Relaxed point defects in MgZrO3 (R-3)

Each is one defect in a periodic cell, named by the atoms that it adds and removes. Nearby atoms may have rearranged, and its site needn't be the most stable one. Unless it was free, the lattice is the bulk crystal's, which may come from another functional.

One O vacancy (Mg16O47Zr16, charge +1, atomic moments summing to 0.4 μB), loosely relaxed in r2SCAN:
79
Lattice="-5.3351 -9.2407 0 -10.6703 0 0 -5.3351 -3.0802 -9.4151" pbc="T T T"
Zr -16.024 -9.243 -9.071
Zr -13.318 -4.645 -9.073
Zr -10.673 -9.24 -9.035
Zr -7.995 -4.617 -9.046
O -14.967 -10.791 -8.289
O -15.22 -7.566 -8.26
O -15.171 -4.826 -8.254
O -9.632 -10.778 -8.212
O -17.867 -9.408 -8.246
O -12.537 -9.431 -8.225
O -9.875 -7.555 -8.241
O -12.258 -6.16 -8.246
O -6.924 -6.139 -8.241
O -9.853 -4.786 -8.248
O -12.577 -2.944 -8.243
O -7.206 -2.917 -8.218
Mg -13.338 -7.7 -7.363
Mg -7.997 -7.698 -7.361
Mg -5.283 -3.171 -7.432
Mg -10.704 -3.097 -7.368
Mg -13.505 -10.761 -6.856
Mg -18.685 -10.775 -6.754
Mg -15.994 -6.167 -6.779
Mg -10.658 -6.163 -6.77
O -16.803 -10.934 -5.872
O -14.159 -9.079 -5.88
O -8.798 -9.062 -5.867
O -17.063 -7.693 -5.859
O -11.726 -7.743 -5.879
O -14.124 -6.313 -5.872
O -8.772 -6.29 -5.861
O -11.473 -4.46 -5.878
O -6.139 -4.349 -5.883
O -14.443 -3.077 -5.852
O -9.089 -3.069 -5.887
Zr -16.014 -9.258 -5.063
Zr -13.317 -4.624 -5.086
Zr -8.009 -4.57 -5.083
Zr -10.598 -9.158 -4.986
Zr -13.344 -7.705 -4.353
Zr -7.941 -7.655 -4.351
Zr -10.679 -3.071 -4.344
Zr -5.293 -3.116 -4.284
O -12.256 -9.239 -3.565
O -12.54 -6.012 -3.571
O -7.179 -5.962 -3.555
O -9.587 -4.596 -3.556
O -12.538 -3.243 -3.553
O -7.187 -3.198 -3.576
O -6.93 -9.208 -3.539
O -15.191 -7.869 -3.542
O -9.837 -7.86 -3.547
O -4.246 -4.632 -3.521
O -9.887 -1.385 -3.545
O -4.547 -1.39 -3.541
Mg -10.67 -6.146 -2.654
Mg -8.004 -1.533 -2.657
Mg -5.319 -6.178 -2.621
Mg -2.655 -1.531 -2.642
Mg -15.996 -9.244 -2.054
Mg -13.333 -4.629 -2.053
Mg -7.996 -4.617 -2.06
Mg -10.679 -9.262 -2.007
O -14.122 -9.396 -1.161
O -8.788 -9.398 -1.162
O -11.498 -7.548 -1.178
O -6.141 -7.537 -1.162
O -9.071 -6.181 -1.183
O -11.457 -4.777 -1.178
O -6.123 -4.775 -1.157
O -8.812 -2.924 -1.177
O -3.469 -2.921 -1.164
O -6.395 -1.572 -1.163
O -11.734 -1.546 -1.154
O -14.413 -6.181 -1.146
Zr -8.004 -7.701 -0.387
Zr -10.669 -3.086 -0.371
Zr -13.34 -7.709 -0.348
Zr -5.315 -3.095 -0.346

Mg in place of one O atom (Mg17O47Zr16, charge -2), loosely relaxed in r2SCAN:
80
Lattice="-5.3351 -9.2407 0 -10.6703 0 0 -5.3351 -3.0802 -9.4151" pbc="T T T"
Zr -15.95 -9.289 -9.1
Zr -8.002 -4.546 -9.069
Zr -13.308 -4.583 -8.926
Zr -10.751 -9.334 -8.797
O -12.756 -9.235 -8.583
O -14.949 -10.88 -8.426
O -7.097 -2.891 -8.412
O -9.482 -10.888 -8.232
O -17.825 -9.391 -8.248
O -15.266 -7.585 -8.18
O -9.89 -7.573 -8.18
O -12.25 -6.13 -8.18
O -6.947 -6.101 -8.209
O -15.175 -4.797 -8.171
O -9.801 -4.791 -8.163
O -12.458 -2.933 -8.198
Mg -13.354 -7.686 -7.36
Mg -10.607 -3.073 -7.363
Mg -13.301 -10.685 -7.316
Mg -5.32 -3.062 -7.302
Mg -7.987 -7.711 -7.25
Mg -18.6 -10.819 -6.774
Mg -10.687 -6.178 -6.713
Mg -16.017 -6.131 -6.728
O -16.717 -10.912 -5.895
O -14.112 -9.235 -5.896
O -11.806 -7.712 -5.89
O -6.14 -4.396 -5.855
O -14.404 -3.077 -5.867
O -8.967 -2.997 -5.872
O -8.663 -9.176 -5.81
O -17.08 -7.607 -5.797
O -14.141 -6.335 -5.847
O -8.847 -6.35 -5.823
O -11.464 -4.438 -5.828
Zr -10.582 -9.379 -5.29
Zr -16.056 -9.145 -5.064
Zr -8.009 -4.714 -5.085
Zr -13.387 -4.608 -5.043
Mg -13.355 -10.791 -4.806
Zr -13.23 -7.693 -4.357
Zr -10.706 -3.057 -4.363
Zr -5.365 -3.092 -4.219
Zr -8.071 -7.7 -4.109
O -12.37 -9.418 -3.633
O -15.125 -7.87 -3.552
O -10.042 -7.869 -3.623
O -9.603 -4.566 -3.575
O -7.296 -3.036 -3.582
O -9.675 -1.423 -3.595
O -6.802 -9.333 -3.522
O -12.527 -6.013 -3.516
O -7.151 -5.842 -3.529
O -4.19 -4.643 -3.528
O -12.526 -3.233 -3.528
O -4.524 -1.406 -3.54
Mg -10.683 -6.149 -2.674
Mg -2.657 -1.559 -2.634
Mg -5.29 -6.141 -2.533
Mg -7.989 -1.544 -2.323
Mg -10.681 -9.266 -2.158
Mg -15.94 -9.246 -2.052
Mg -8.014 -4.574 -2.06
Mg -13.326 -4.615 -2.023
O -9.184 -6.064 -1.28
O -8.83 -9.499 -1.231
O -11.505 -7.562 -1.204
O -6.126 -4.693 -1.212
O -11.688 -1.582 -1.179
O -14.1 -9.402 -1.1
O -5.957 -7.547 -1.128
O -14.377 -6.106 -1.114
O -11.483 -4.741 -1.148
O -8.803 -2.929 -1.069
O -3.467 -2.941 -1.144
O -6.382 -1.561 -1.077
Zr -7.965 -7.675 -0.828
Zr -13.363 -7.628 -0.347
Zr -10.684 -3.098 -0.288
Zr -5.305 -3.14 -0.3
